Relaxed structures from a DFT study of an adlayer of OH on Si-terminated TaSi2(10-12)

They can include metastable forms and reference structures, such as a clean host or a free molecule. Learned potentials proposed many of the starting structures, and made any amorphous part.

A slab (HOSi60Ta27), relaxed in rev-vdW-DF2 with the first 45 atoms held:
89
Lattice="14.3049 0 0 -4.6427 10.6756 0 0 0 25" pbc="T T F"
Si 10.787 1.638 6
Si 6.519 2.264 6.038
Si -0.298 5.197 6
Si 9.74 5.822 6.038
Si 2.923 8.755 6
Si -1.344 9.381 6.038
Si 13.721 0.529 6.488
Si 2.636 4.087 6.488
Si 5.857 7.646 6.488
Ta 8.317 0.564 6.88
Si 4.068 1.101 6.86
Ta 11.538 4.123 6.88
Si 7.289 4.66 6.86
Ta 0.454 7.681 6.88
Si 10.509 8.218 6.86
Ta 0.257 3.004 7.31
Ta 3.478 6.563 7.31
Ta 6.698 10.121 7.31
Ta 1.67 0.107 7.74
Ta 4.891 3.665 7.74
Ta 8.112 7.224 7.74
Si 9.069 3.049 7.759
Si -2.015 6.607 7.759
Si 1.205 10.166 7.759
Si 12.182 1.921 8.132
Si 1.098 5.48 8.132
Si 4.319 9.038 8.132
Si 6.761 2.045 8.581
Si 2.493 2.671 8.62
Si 9.981 5.604 8.581
Si 5.714 6.229 8.62
Si -1.103 9.162 8.581
Si 8.935 9.788 8.62
Si 9.695 0.936 9.069
Si -1.389 4.494 9.069
Si 1.831 8.053 9.069
Si 0.042 1.508 9.442
Si 3.263 5.067 9.442
Si 6.483 8.625 9.442
Ta 4.291 0.971 9.461
Ta 7.512 4.53 9.461
Ta 10.733 8.088 9.461
Ta 10.536 3.411 9.891
Ta -0.548 6.97 9.891
Ta 2.672 10.528 9.891
Ta 11.952 0.518 10.3
Si 5.045 3.444 10.309
Ta 0.864 4.075 10.298
Si 8.271 7.002 10.323
Ta 4.086 7.633 10.302
Si -2.8 10.562 10.319
Si 8.179 2.329 10.693
Si 11.404 5.887 10.692
Si 0.317 9.441 10.696
Si 12.768 3.094 11.171
Si 5.927 6.02 11.241
Si 1.698 6.646 11.172
Si 9.127 9.559 11.245
Si 4.91 10.211 11.177
Si 2.705 2.457 11.255
Si 5.65 1.37 11.714
Si 8.866 4.935 11.713
Si -2.23 8.461 11.762
Ta 0.267 1.433 12.013
Ta 3.511 4.967 12.021
Ta 6.716 8.532 12.021
Si 10.391 1.93 12.218
Si -0.662 5.474 12.176
Si 2.545 9.045 12.203
Ta 3.343 0.228 12.401
Ta 6.543 3.798 12.381
Ta 9.763 7.342 12.426
Ta 7.911 0.923 12.838
Ta 11.131 4.474 12.835
Ta 0.055 8.033 12.843
Si 12.181 0.273 12.934
Si 1.131 3.825 12.943
Si 4.354 7.373 12.947
Si 4.142 2.67 13.246
Si -3.662 9.922 13.164
Si 7.326 6.237 13.253
Si 12.76 2.648 13.579
Si 8.865 3.325 13.62
Si 1.676 6.192 13.574
Si -2.141 6.777 13.612
Si 4.853 9.735 13.577
Si 1.017 10.431 13.613
O 9.939 8.75 14.276
H 9.06 9.011 14.626

A slab (HOSi60Ta27), relaxed in rev-vdW-DF2 with the first 45 atoms held:
89
Lattice="14.3049 0 0 -4.6427 10.6756 0 0 0 25" pbc="T T F"
Si 10.787 1.638 6
Si 6.519 2.264 6.038
Si -0.298 5.197 6
Si 9.74 5.822 6.038
Si 2.923 8.755 6
Si -1.344 9.381 6.038
Si 13.721 0.529 6.488
Si 2.636 4.087 6.488
Si 5.857 7.646 6.488
Ta 8.317 0.564 6.88
Si 4.068 1.101 6.86
Ta 11.538 4.123 6.88
Si 7.289 4.66 6.86
Ta 0.454 7.681 6.88
Si 10.509 8.218 6.86
Ta 0.257 3.004 7.31
Ta 3.478 6.563 7.31
Ta 6.698 10.121 7.31
Ta 1.67 0.107 7.74
Ta 4.891 3.665 7.74
Ta 8.112 7.224 7.74
Si 9.069 3.049 7.759
Si -2.015 6.607 7.759
Si 1.205 10.166 7.759
Si 12.182 1.921 8.132
Si 1.098 5.48 8.132
Si 4.319 9.038 8.132
Si 6.761 2.045 8.581
Si 2.493 2.671 8.62
Si 9.981 5.604 8.581
Si 5.714 6.229 8.62
Si -1.103 9.162 8.581
Si 8.935 9.788 8.62
Si 9.695 0.936 9.069
Si -1.389 4.494 9.069
Si 1.831 8.053 9.069
Si 0.042 1.508 9.442
Si 3.263 5.067 9.442
Si 6.483 8.625 9.442
Ta 4.291 0.971 9.461
Ta 7.512 4.53 9.461
Ta 10.733 8.088 9.461
Ta 10.536 3.411 9.891
Ta -0.548 6.97 9.891
Ta 2.672 10.528 9.891
Ta 11.946 0.513 10.3
Si 5.042 3.448 10.306
Ta 0.863 4.07 10.304
Si 8.268 7.002 10.308
Ta 4.085 7.632 10.305
Si -2.822 10.556 10.308
Si 8.172 2.33 10.701
Si 11.396 5.885 10.699
Si 0.319 9.433 10.702
Si 2.715 2.468 11.242
Si 12.777 3.074 11.169
Si 1.694 6.632 11.182
Si 4.912 10.193 11.162
Si 5.921 6.025 11.259
Si 9.143 9.576 11.257
Si 5.657 1.366 11.698
Si 8.866 4.922 11.705
Si -2.223 8.478 11.719
Ta 0.293 1.406 12.022
Ta 3.513 4.968 12.02
Ta 6.73 8.525 12.019
Si 10.377 1.919 12.187
Si -0.69 5.466 12.207
Si 2.536 9.047 12.212
Ta 3.297 0.25 12.39
Ta 6.533 3.799 12.378
Ta 9.758 7.347 12.386
Ta 11.122 4.454 12.831
Ta 0.036 7.981 12.827
Si 12.206 0.267 12.937
Ta 7.918 0.912 12.867
Si 1.141 3.796 12.952
Si 4.35 7.376 12.952
Si 4.127 2.692 13.249
Si 7.378 6.222 13.235
Si -3.719 9.783 13.241
Si 0.875 10.324 13.543
Si 12.761 2.637 13.575
Si 8.848 3.346 13.625
Si 1.641 6.145 13.582
Si -2.23 6.856 13.616
Si 4.966 9.785 13.561
O 6.589 0.469 14.666
H 6.21 1.252 15.115

A slab (HOSi60Ta27), relaxed in rev-vdW-DF2 with the first 45 atoms held:
89
Lattice="14.3049 0 0 -4.6427 10.6756 0 0 0 25" pbc="T T F"
Si 10.787 1.638 6
Si 6.519 2.264 6.038
Si -0.298 5.197 6
Si 9.74 5.822 6.038
Si 2.923 8.755 6
Si -1.344 9.381 6.038
Si 13.721 0.529 6.488
Si 2.636 4.087 6.488
Si 5.857 7.646 6.488
Ta 8.317 0.564 6.88
Si 4.068 1.101 6.86
Ta 11.538 4.123 6.88
Si 7.289 4.66 6.86
Ta 0.454 7.681 6.88
Si 10.509 8.218 6.86
Ta 0.257 3.004 7.31
Ta 3.478 6.563 7.31
Ta 6.698 10.121 7.31
Ta 1.67 0.107 7.74
Ta 4.891 3.665 7.74
Ta 8.112 7.224 7.74
Si 9.069 3.049 7.759
Si -2.015 6.607 7.759
Si 1.205 10.166 7.759
Si 12.182 1.921 8.132
Si 1.098 5.48 8.132
Si 4.319 9.038 8.132
Si 6.761 2.045 8.581
Si 2.493 2.671 8.62
Si 9.981 5.604 8.581
Si 5.714 6.229 8.62
Si -1.103 9.162 8.581
Si 8.935 9.788 8.62
Si 9.695 0.936 9.069
Si -1.389 4.494 9.069
Si 1.831 8.053 9.069
Si 0.042 1.508 9.442
Si 3.263 5.067 9.442
Si 6.483 8.625 9.442
Ta 4.291 0.971 9.461
Ta 7.512 4.53 9.461
Ta 10.733 8.088 9.461
Ta 10.536 3.411 9.891
Ta -0.548 6.97 9.891
Ta 2.672 10.528 9.891
Ta 11.946 0.512 10.3
Si 5.043 3.446 10.306
Ta 0.861 4.07 10.303
Si 8.268 7 10.308
Ta 4.085 7.634 10.309
Si -2.824 10.554 10.308
Si 8.17 2.331 10.7
Si 11.396 5.885 10.698
Si 0.316 9.433 10.701
Si 2.711 2.467 11.232
Si 12.777 3.074 11.17
Si 1.696 6.634 11.183
Si 4.914 10.2 11.164
Si 5.924 6.023 11.255
Si 9.144 9.575 11.256
Si 5.656 1.366 11.719
Si 8.866 4.921 11.706
Si -2.224 8.478 11.721
Ta 0.291 1.405 12.022
Ta 3.512 4.964 12.021
Ta 6.732 8.524 12.019
Si 10.379 1.92 12.185
Si -0.69 5.464 12.204
Si 2.538 9.039 12.186
Ta 3.291 0.251 12.39
Ta 6.533 3.799 12.377
Ta 9.757 7.347 12.386
Ta 11.122 4.453 12.831
Ta 0.038 7.981 12.829
Si 12.206 0.262 12.938
Ta 7.924 0.905 12.87
Si 1.144 3.786 12.951
Si 4.359 7.362 12.954
Si 4.1 2.689 13.247
Si 7.373 6.222 13.236
Si -3.72 9.782 13.243
Si 0.869 10.31 13.542
Si 12.756 2.63 13.574
Si 8.848 3.338 13.621
Si 1.626 6.127 13.58
Si -2.231 6.852 13.614
Si 4.942 9.751 13.555
O 6.564 0.5 14.652
H 6.944 -0.001 15.397

A slab (HOSi60Ta27), relaxed in rev-vdW-DF2 with the first 45 atoms held:
89
Lattice="14.3049 0 0 -4.6427 10.6756 0 0 0 25" pbc="T T F"
Si 10.787 1.638 6
Si 6.519 2.264 6.038
Si -0.298 5.197 6
Si 9.74 5.822 6.038
Si 2.923 8.755 6
Si -1.344 9.381 6.038
Si 13.721 0.529 6.488
Si 2.636 4.087 6.488
Si 5.857 7.646 6.488
Ta 8.317 0.564 6.88
Si 4.068 1.101 6.86
Ta 11.538 4.123 6.88
Si 7.289 4.66 6.86
Ta 0.454 7.681 6.88
Si 10.509 8.218 6.86
Ta 0.257 3.004 7.31
Ta 3.478 6.563 7.31
Ta 6.698 10.121 7.31
Ta 1.67 0.107 7.74
Ta 4.891 3.665 7.74
Ta 8.112 7.224 7.74
Si 9.069 3.049 7.759
Si -2.015 6.607 7.759
Si 1.205 10.166 7.759
Si 12.182 1.921 8.132
Si 1.098 5.48 8.132
Si 4.319 9.038 8.132
Si 6.761 2.045 8.581
Si 2.493 2.671 8.62
Si 9.981 5.604 8.581
Si 5.714 6.229 8.62
Si -1.103 9.162 8.581
Si 8.935 9.788 8.62
Si 9.695 0.936 9.069
Si -1.389 4.494 9.069
Si 1.831 8.053 9.069
Si 0.042 1.508 9.442
Si 3.263 5.067 9.442
Si 6.483 8.625 9.442
Ta 4.291 0.971 9.461
Ta 7.512 4.53 9.461
Ta 10.733 8.088 9.461
Ta 10.536 3.411 9.891
Ta -0.548 6.97 9.891
Ta 2.672 10.528 9.891
Ta 11.954 0.517 10.299
Si 5.046 3.445 10.308
Ta 0.864 4.073 10.298
Si 8.271 7.002 10.324
Ta 4.087 7.633 10.302
Si -2.803 10.564 10.319
Si 8.178 2.329 10.693
Si 11.401 5.884 10.692
Si 0.319 9.441 10.696
Si 12.768 3.093 11.17
Si 5.926 6.019 11.242
Si 1.699 6.646 11.172
Si 4.91 10.208 11.175
Si 2.707 2.458 11.254
Si 9.125 9.562 11.269
Si 5.652 1.369 11.712
Si 8.868 4.935 11.71
Si -2.224 8.46 11.744
Ta 0.268 1.439 12.01
Ta 3.512 4.967 12.022
Ta 6.713 8.531 12.018
Si 10.391 1.93 12.21
Si -0.657 5.47 12.177
Si 2.547 9.043 12.205
Ta 3.344 0.229 12.399
Ta 6.545 3.798 12.379
Ta 9.768 7.34 12.43
Ta 7.912 0.921 12.838
Ta 11.13 4.469 12.835
Ta 0.056 8.033 12.842
Si 12.169 0.27 12.936
Si 1.138 3.824 12.945
Si 4.356 7.38 12.947
Si 4.145 2.67 13.245
Si 7.33 6.234 13.25
Si -3.644 9.93 13.162
Si 12.755 2.639 13.579
Si 8.863 3.323 13.617
Si 1.682 6.198 13.574
Si -2.138 6.768 13.597
Si 4.872 9.749 13.578
Si 1.018 10.433 13.613
O 9.908 8.801 14.276
H 10.456 8.495 15.026

A slab (HOSi60Ta27), relaxed in rev-vdW-DF2 with the first 45 atoms held:
89
Lattice="14.3049 0 0 -4.6427 10.6756 0 0 0 25" pbc="T T F"
Si 10.787 1.638 6
Si 6.519 2.264 6.038
Si -0.298 5.197 6
Si 9.74 5.822 6.038
Si 2.923 8.755 6
Si -1.344 9.381 6.038
Si 13.721 0.529 6.488
Si 2.636 4.087 6.488
Si 5.857 7.646 6.488
Ta 8.317 0.564 6.88
Si 4.068 1.101 6.86
Ta 11.538 4.123 6.88
Si 7.289 4.66 6.86
Ta 0.454 7.681 6.88
Si 10.509 8.218 6.86
Ta 0.257 3.004 7.31
Ta 3.478 6.563 7.31
Ta 6.698 10.121 7.31
Ta 1.67 0.107 7.74
Ta 4.891 3.665 7.74
Ta 8.112 7.224 7.74
Si 9.069 3.049 7.759
Si -2.015 6.607 7.759
Si 1.205 10.166 7.759
Si 12.182 1.921 8.132
Si 1.098 5.48 8.132
Si 4.319 9.038 8.132
Si 6.761 2.045 8.581
Si 2.493 2.671 8.62
Si 9.981 5.604 8.581
Si 5.714 6.229 8.62
Si -1.103 9.162 8.581
Si 8.935 9.788 8.62
Si 9.695 0.936 9.069
Si -1.389 4.494 9.069
Si 1.831 8.053 9.069
Si 0.042 1.508 9.442
Si 3.263 5.067 9.442
Si 6.483 8.625 9.442
Ta 4.291 0.971 9.461
Ta 7.512 4.53 9.461
Ta 10.733 8.088 9.461
Ta 10.536 3.411 9.891
Ta -0.548 6.97 9.891
Ta 2.672 10.528 9.891
Ta 11.95 0.515 10.306
Si 5.036 3.435 10.312
Ta 0.862 4.076 10.298
Si 8.271 6.999 10.312
Si -2.825 10.555 10.312
Ta 4.095 7.638 10.364
Si 8.173 2.329 10.696
Si 11.396 5.888 10.697
Si 0.293 9.448 10.697
Si 2.693 2.453 11.247
Si 12.779 3.083 11.165
Si 5.981 5.982 11.156
Si 1.709 6.662 11.204
Si 4.937 10.265 11.191
Si 9.15 9.574 11.252
Si 5.632 1.363 11.721
Si 8.879 4.911 11.698
Si -2.224 8.478 11.717
Ta 0.278 1.406 12.022
Ta 3.498 4.951 12.028
Ta 6.736 8.515 12.016
Si 10.409 1.932 12.198
Si -0.682 5.486 12.199
Si 2.468 9.049 12.168
Ta 3.306 0.233 12.384
Ta 6.54 3.78 12.384
Ta 9.754 7.345 12.392
Ta 7.899 0.935 12.849
Ta 11.136 4.478 12.841
Ta 0.033 8.029 12.849
Si 1.117 3.801 12.939
Si 12.224 0.252 12.951
Si 4.699 7.011 13.085
Si 4.126 2.66 13.24
Si -3.725 9.779 13.248
Si 7.339 6.217 13.255
Si 4.583 9.315 13.362
Si 12.775 2.654 13.565
Si 8.868 3.33 13.609
Si 1.593 6.137 13.587
Si -2.234 6.872 13.617
Si 0.958 10.436 13.614
O 4.334 10.509 14.607
H 9.788 0.274 14.932

A slab (H3O3Si60Ta27), relaxed in rev-vdW-DF2 with the first 45 atoms held:
93
Lattice="14.3049 0 0 -4.6427 10.6756 0 0 0 25" pbc="T T F"
Si 10.787 1.638 6
Si 6.519 2.264 6.038
Si -0.298 5.197 6
Si 9.74 5.822 6.038
Si 2.923 8.755 6
Si -1.344 9.381 6.038
Si 13.721 0.529 6.488
Si 2.636 4.087 6.488
Si 5.857 7.646 6.488
Ta 8.317 0.564 6.88
Si 4.068 1.101 6.86
Ta 11.538 4.123 6.88
Si 7.289 4.66 6.86
Ta 0.454 7.681 6.88
Si 10.509 8.218 6.86
Ta 0.257 3.004 7.31
Ta 3.478 6.563 7.31
Ta 6.698 10.121 7.31
Ta 1.67 0.107 7.74
Ta 4.891 3.665 7.74
Ta 8.112 7.224 7.74
Si 9.069 3.049 7.759
Si -2.015 6.607 7.759
Si 1.205 10.166 7.759
Si 12.182 1.921 8.132
Si 1.098 5.48 8.132
Si 4.319 9.038 8.132
Si 6.761 2.045 8.581
Si 2.493 2.671 8.62
Si 9.981 5.604 8.581
Si 5.714 6.229 8.62
Si -1.103 9.162 8.581
Si 8.935 9.788 8.62
Si 9.695 0.936 9.069
Si -1.389 4.494 9.069
Si 1.831 8.053 9.069
Si 0.042 1.508 9.442
Si 3.263 5.067 9.442
Si 6.483 8.625 9.442
Ta 4.291 0.971 9.461
Ta 7.512 4.53 9.461
Ta 10.733 8.088 9.461
Ta 10.536 3.411 9.891
Ta -0.548 6.97 9.891
Ta 2.672 10.528 9.891
Ta 11.949 0.517 10.301
Si 5.038 3.448 10.298
Ta 0.862 4.072 10.297
Si 8.269 7.007 10.311
Ta 4.084 7.632 10.306
Si -2.805 10.559 10.311
Si 8.175 2.321 10.705
Si 11.393 5.892 10.697
Si 0.318 9.432 10.7
Si 2.717 2.469 11.244
Si 12.765 3.079 11.157
Si 5.941 6.039 11.229
Si 1.696 6.628 11.171
Si 9.128 9.57 11.239
Si 4.908 10.194 11.169
Si 5.65 1.378 11.706
Si 8.871 4.941 11.695
Si -2.24 8.464 11.76
Ta 0.274 1.428 12.011
Ta 3.52 4.966 12.021
Ta 6.728 8.532 12.015
Si 10.364 1.921 12.204
Si -0.704 5.454 12.154
Si 2.533 9.034 12.201
Ta 3.312 0.247 12.401
Ta 6.506 3.827 12.377
Ta 9.746 7.357 12.406
Ta 0.029 7.976 12.827
Si 12.178 0.271 12.937
Ta 7.905 0.873 12.854
Si 1.137 3.805 12.944
Ta 11.124 4.46 12.854
Si 4.374 7.345 12.963
Si -3.676 9.908 13.163
Si 4.119 2.69 13.262
Si 7.304 6.261 13.269
Si 8.73 3.23 13.545
Si 0.9 10.321 13.525
Si 12.82 2.662 13.562
Si 1.645 6.141 13.572
Si -2.168 6.796 13.616
Si 4.904 9.707 13.564
O 9.895 8.767 14.287
H 8.993 9.044 14.567
O 6.577 0.444 14.689
O 9.789 4.061 14.674
H 6.187 1.233 15.118
H 9.413 4.872 15.072

A slab (H3O3Si60Ta27), relaxed in rev-vdW-DF2 with the first 45 atoms held:
93
Lattice="14.3049 0 0 -4.6427 10.6756 0 0 0 25" pbc="T T F"
Si 10.787 1.638 6
Si 6.519 2.264 6.038
Si -0.298 5.197 6
Si 9.74 5.822 6.038
Si 2.923 8.755 6
Si -1.344 9.381 6.038
Si 13.721 0.529 6.488
Si 2.636 4.087 6.488
Si 5.857 7.646 6.488
Ta 8.317 0.564 6.88
Si 4.068 1.101 6.86
Ta 11.538 4.123 6.88
Si 7.289 4.66 6.86
Ta 0.454 7.681 6.88
Si 10.509 8.218 6.86
Ta 0.257 3.004 7.31
Ta 3.478 6.563 7.31
Ta 6.698 10.121 7.31
Ta 1.67 0.107 7.74
Ta 4.891 3.665 7.74
Ta 8.112 7.224 7.74
Si 9.069 3.049 7.759
Si -2.015 6.607 7.759
Si 1.205 10.166 7.759
Si 12.182 1.921 8.132
Si 1.098 5.48 8.132
Si 4.319 9.038 8.132
Si 6.761 2.045 8.581
Si 2.493 2.671 8.62
Si 9.981 5.604 8.581
Si 5.714 6.229 8.62
Si -1.103 9.162 8.581
Si 8.935 9.788 8.62
Si 9.695 0.936 9.069
Si -1.389 4.494 9.069
Si 1.831 8.053 9.069
Si 0.042 1.508 9.442
Si 3.263 5.067 9.442
Si 6.483 8.625 9.442
Ta 4.291 0.971 9.461
Ta 7.512 4.53 9.461
Ta 10.733 8.088 9.461
Ta 10.536 3.411 9.891
Ta -0.548 6.97 9.891
Ta 2.672 10.528 9.891
Ta 11.946 0.512 10.303
Si 5.039 3.445 10.297
Ta 0.862 4.07 10.303
Si 8.26 7.004 10.297
Ta 4.083 7.629 10.303
Si -2.824 10.562 10.297
Si 8.174 2.319 10.709
Si 11.395 5.878 10.709
Si 0.311 9.436 10.709
Si 2.715 2.481 11.245
Si 12.773 3.059 11.164
Si 5.936 6.039 11.245
Si 1.689 6.617 11.164
Si 9.157 9.598 11.245
Si 4.91 10.176 11.164
Si 5.644 1.373 11.701
Si 8.865 4.931 11.701
Si -2.219 8.49 11.701
Ta 0.303 1.411 12.018
Ta 3.524 4.969 12.018
Ta 6.744 8.528 12.018
Si 10.366 1.905 12.192
Si -0.719 5.464 12.192
Si 2.502 9.023 12.192
Ta 3.282 0.262 12.377
Ta 6.503 3.82 12.377
Ta 9.723 7.379 12.378
Ta 7.897 0.857 12.849
Ta 11.117 4.415 12.85
Ta 0.034 7.974 12.849
Si 12.222 0.246 12.953
Si 1.137 3.804 12.953
Si 4.358 7.364 12.953
Si 4.129 2.691 13.258
Si 7.35 6.25 13.258
Si -3.734 9.808 13.258
Si 8.729 3.214 13.539
Si -2.355 6.772 13.539
Si 0.866 10.331 13.539
Si 12.808 2.618 13.562
Si 1.723 6.176 13.562
Si 4.946 9.737 13.562
O 6.558 0.476 14.681
O 9.778 4.036 14.682
O -1.305 7.593 14.681
H 6.179 1.293 15.068
H 9.399 4.854 15.066
H -1.683 8.409 15.069

A slab (H3O3Si60Ta27), relaxed in rev-vdW-DF2 with the first 45 atoms held:
93
Lattice="14.3049 0 0 -4.6427 10.6756 0 0 0 25" pbc="T T F"
Si 10.787 1.638 6
Si 6.519 2.264 6.038
Si -0.298 5.197 6
Si 9.74 5.822 6.038
Si 2.923 8.755 6
Si -1.344 9.381 6.038
Si 13.721 0.529 6.488
Si 2.636 4.087 6.488
Si 5.857 7.646 6.488
Ta 8.317 0.564 6.88
Si 4.068 1.101 6.86
Ta 11.538 4.123 6.88
Si 7.289 4.66 6.86
Ta 0.454 7.681 6.88
Si 10.509 8.218 6.86
Ta 0.257 3.004 7.31
Ta 3.478 6.563 7.31
Ta 6.698 10.121 7.31
Ta 1.67 0.107 7.74
Ta 4.891 3.665 7.74
Ta 8.112 7.224 7.74
Si 9.069 3.049 7.759
Si -2.015 6.607 7.759
Si 1.205 10.166 7.759
Si 12.182 1.921 8.132
Si 1.098 5.48 8.132
Si 4.319 9.038 8.132
Si 6.761 2.045 8.581
Si 2.493 2.671 8.62
Si 9.981 5.604 8.581
Si 5.714 6.229 8.62
Si -1.103 9.162 8.581
Si 8.935 9.788 8.62
Si 9.695 0.936 9.069
Si -1.389 4.494 9.069
Si 1.831 8.053 9.069
Si 0.042 1.508 9.442
Si 3.263 5.067 9.442
Si 6.483 8.625 9.442
Ta 4.291 0.971 9.461
Ta 7.512 4.53 9.461
Ta 10.733 8.088 9.461
Ta 10.536 3.411 9.891
Ta -0.548 6.97 9.891
Ta 2.672 10.528 9.891
Ta 11.95 0.518 10.298
Si 5.048 3.451 10.313
Ta 0.863 4.075 10.299
Si 8.289 7.002 10.329
Ta 4.088 7.638 10.303
Si -2.809 10.559 10.313
Si 8.176 2.336 10.694
Si 11.399 5.885 10.692
Si 0.319 9.433 10.697
Si 2.723 2.471 11.229
Si 12.771 3.091 11.166
Si 5.911 6.014 11.234
Si 1.693 6.647 11.177
Si 9.129 9.553 11.242
Si 4.9 10.215 11.164
Si 5.657 1.385 11.7
Si 8.848 4.918 11.751
Si -2.233 8.463 11.76
Ta 0.272 1.428 12.009
Ta 3.502 4.971 12.018
Ta 6.697 8.55 12.006
Si 10.38 1.912 12.163
Si -0.673 5.464 12.167
Si 2.53 9.053 12.217
Ta 3.315 0.255 12.397
Ta 6.526 3.806 12.409
Ta 9.774 7.336 12.45
Ta 11.121 4.459 12.829
Ta 0.038 7.993 12.832
Si 12.18 0.271 12.934
Ta 7.914 0.919 12.862
Si 4.317 7.382 12.941
Si 1.148 3.791 12.951
Si 7.394 6.363 13.179
Si -3.674 9.917 13.163
Si 4.085 2.703 13.271
Si 0.896 10.339 13.536
Si 12.741 2.619 13.576
Si 8.926 3.264 13.616
Si 1.607 6.121 13.574
Si -2.144 6.773 13.611
Si 4.933 9.769 13.566
O 6.643 5.208 14.285
O 9.934 8.765 14.296
H 5.73 5.478 14.535
H 9.043 9.029 14.615
O 6.587 0.477 14.68
H 6.198 1.263 15.114

A slab (H3O3Si60Ta27), relaxed in rev-vdW-DF2 with the first 45 atoms held:
93
Lattice="14.3049 0 0 -4.6427 10.6756 0 0 0 25" pbc="T T F"
Si 10.787 1.638 6
Si 6.519 2.264 6.038
Si -0.298 5.197 6
Si 9.74 5.822 6.038
Si 2.923 8.755 6
Si -1.344 9.381 6.038
Si 13.721 0.529 6.488
Si 2.636 4.087 6.488
Si 5.857 7.646 6.488
Ta 8.317 0.564 6.88
Si 4.068 1.101 6.86
Ta 11.538 4.123 6.88
Si 7.289 4.66 6.86
Ta 0.454 7.681 6.88
Si 10.509 8.218 6.86
Ta 0.257 3.004 7.31
Ta 3.478 6.563 7.31
Ta 6.698 10.121 7.31
Ta 1.67 0.107 7.74
Ta 4.891 3.665 7.74
Ta 8.112 7.224 7.74
Si 9.069 3.049 7.759
Si -2.015 6.607 7.759
Si 1.205 10.166 7.759
Si 12.182 1.921 8.132
Si 1.098 5.48 8.132
Si 4.319 9.038 8.132
Si 6.761 2.045 8.581
Si 2.493 2.671 8.62
Si 9.981 5.604 8.581
Si 5.714 6.229 8.62
Si -1.103 9.162 8.581
Si 8.935 9.788 8.62
Si 9.695 0.936 9.069
Si -1.389 4.494 9.069
Si 1.831 8.053 9.069
Si 0.042 1.508 9.442
Si 3.263 5.067 9.442
Si 6.483 8.625 9.442
Ta 4.291 0.971 9.461
Ta 7.512 4.53 9.461
Ta 10.733 8.088 9.461
Ta 10.536 3.411 9.891
Ta -0.548 6.97 9.891
Ta 2.672 10.528 9.891
Ta 11.944 0.511 10.302
Si 5.04 3.445 10.297
Ta 0.862 4.072 10.308
Si 8.259 7.002 10.297
Ta 4.082 7.628 10.304
Si -2.823 10.56 10.297
Si 8.174 2.318 10.709
Si 11.393 5.877 10.707
Si 0.311 9.438 10.708
Si 2.717 2.478 11.242
Si 12.774 3.061 11.167
Si 5.936 6.038 11.246
Si 1.69 6.623 11.164
Si 9.153 9.595 11.234
Si 4.909 10.176 11.164
Si 5.645 1.371 11.701
Si 8.865 4.93 11.703
Si -2.22 8.491 11.722
Ta 0.3 1.406 12.02
Ta 3.525 4.968 12.018
Ta 6.743 8.526 12.017
Si 10.366 1.904 12.189
Si -0.718 5.457 12.169
Si 2.502 9.023 12.191
Ta 3.285 0.261 12.375
Ta 6.503 3.819 12.377
Ta 9.72 7.379 12.378
Ta 7.897 0.857 12.85
Ta 0.038 7.968 12.847
Ta 11.12 4.415 12.851
Si 12.222 0.236 12.951
Si 1.147 3.787 12.958
Si 4.357 7.361 12.953
Si 4.126 2.69 13.258
Si 7.351 6.249 13.259
Si -3.766 9.803 13.252
Si 8.729 3.213 13.539
Si -2.353 6.76 13.54
Si 0.868 10.327 13.54
Si 12.791 2.597 13.562
Si 1.696 6.14 13.556
Si 4.944 9.734 13.561
O 6.559 0.475 14.682
O 9.773 4.036 14.685
O -1.317 7.61 14.678
H 6.179 1.29 15.07
H 9.389 4.859 15.055
H -0.92 7.077 15.391

A slab (H6O6Si60Ta27), relaxed in rev-vdW-DF2 with the first 45 atoms held:
99
Lattice="14.3049 0 0 -4.6427 10.6756 0 0 0 25" pbc="T T F"
Si 10.787 1.638 6
Si 6.519 2.264 6.038
Si -0.298 5.197 6
Si 9.74 5.822 6.038
Si 2.923 8.755 6
Si -1.344 9.381 6.038
Si 13.721 0.529 6.488
Si 2.636 4.087 6.488
Si 5.857 7.646 6.488
Ta 8.317 0.564 6.88
Si 4.068 1.101 6.86
Ta 11.538 4.123 6.88
Si 7.289 4.66 6.86
Ta 0.454 7.681 6.88
Si 10.509 8.218 6.86
Ta 0.257 3.004 7.31
Ta 3.478 6.563 7.31
Ta 6.698 10.121 7.31
Ta 1.67 0.107 7.74
Ta 4.891 3.665 7.74
Ta 8.112 7.224 7.74
Si 9.069 3.049 7.759
Si -2.015 6.607 7.759
Si 1.205 10.166 7.759
Si 12.182 1.921 8.132
Si 1.098 5.48 8.132
Si 4.319 9.038 8.132
Si 6.761 2.045 8.581
Si 2.493 2.671 8.62
Si 9.981 5.604 8.581
Si 5.714 6.229 8.62
Si -1.103 9.162 8.581
Si 8.935 9.788 8.62
Si 9.695 0.936 9.069
Si -1.389 4.494 9.069
Si 1.831 8.053 9.069
Si 0.042 1.508 9.442
Si 3.263 5.067 9.442
Si 6.483 8.625 9.442
Ta 4.291 0.971 9.461
Ta 7.512 4.53 9.461
Ta 10.733 8.088 9.461
Ta 10.536 3.411 9.891
Ta -0.548 6.97 9.891
Ta 2.672 10.528 9.891
Ta 11.951 0.506 10.294
Si 5.062 3.451 10.306
Ta 0.87 4.061 10.296
Si 8.277 6.991 10.297
Ta 4.096 7.634 10.303
Si -2.822 10.562 10.3
Si 8.17 2.322 10.694
Si 11.407 5.872 10.694
Si 0.305 9.437 10.69
Si 12.774 3.074 11.178
Si 9.164 9.591 11.241
Si 2.669 2.481 11.349
Si 5.933 6.031 11.251
Si 1.665 6.632 11.258
Si 4.892 10.184 11.282
Si 5.64 1.367 11.739
Si 8.868 4.926 11.713
Si -2.202 8.476 11.701
Ta 0.289 1.411 12.018
Ta 3.522 4.992 11.97
Ta 6.757 8.526 12.007
Si 2.439 9.062 12.12
Si 10.389 1.914 12.167
Si -0.727 5.505 12.168
Ta 3.312 0.203 12.355
Ta 6.557 3.792 12.371
Ta 9.742 7.368 12.377
Ta 7.898 0.917 12.847
Ta 11.111 4.429 12.815
Ta 0.05 8.017 12.849
Si 12.215 0.276 12.921
Si 0.938 3.893 12.944
Si 4.142 7.481 12.916
Si 7.379 6.239 13.224
Si -3.718 9.815 13.243
Si 4.195 2.821 13.277
Si -2.337 6.767 13.534
Si 12.72 2.593 13.589
Si 8.865 3.303 13.608
Si 0.947 10.482 13.635
Si 2.324 5.625 14.097
Si 5.386 9.17 14.08
O 1.265 6.953 14.432
O 4.381 10.523 14.455
O -1.326 7.635 14.695
O 3.904 2.74 14.952
H -1.76 8.456 15.015
H 3.851 1.835 15.311
H 0.83 6.909 15.308
H 8.95 0.06 15.404
O 2.674 5.204 15.649
H 3.161 4.348 15.691
O 5.837 8.878 15.651
H 6.501 8.178 15.764
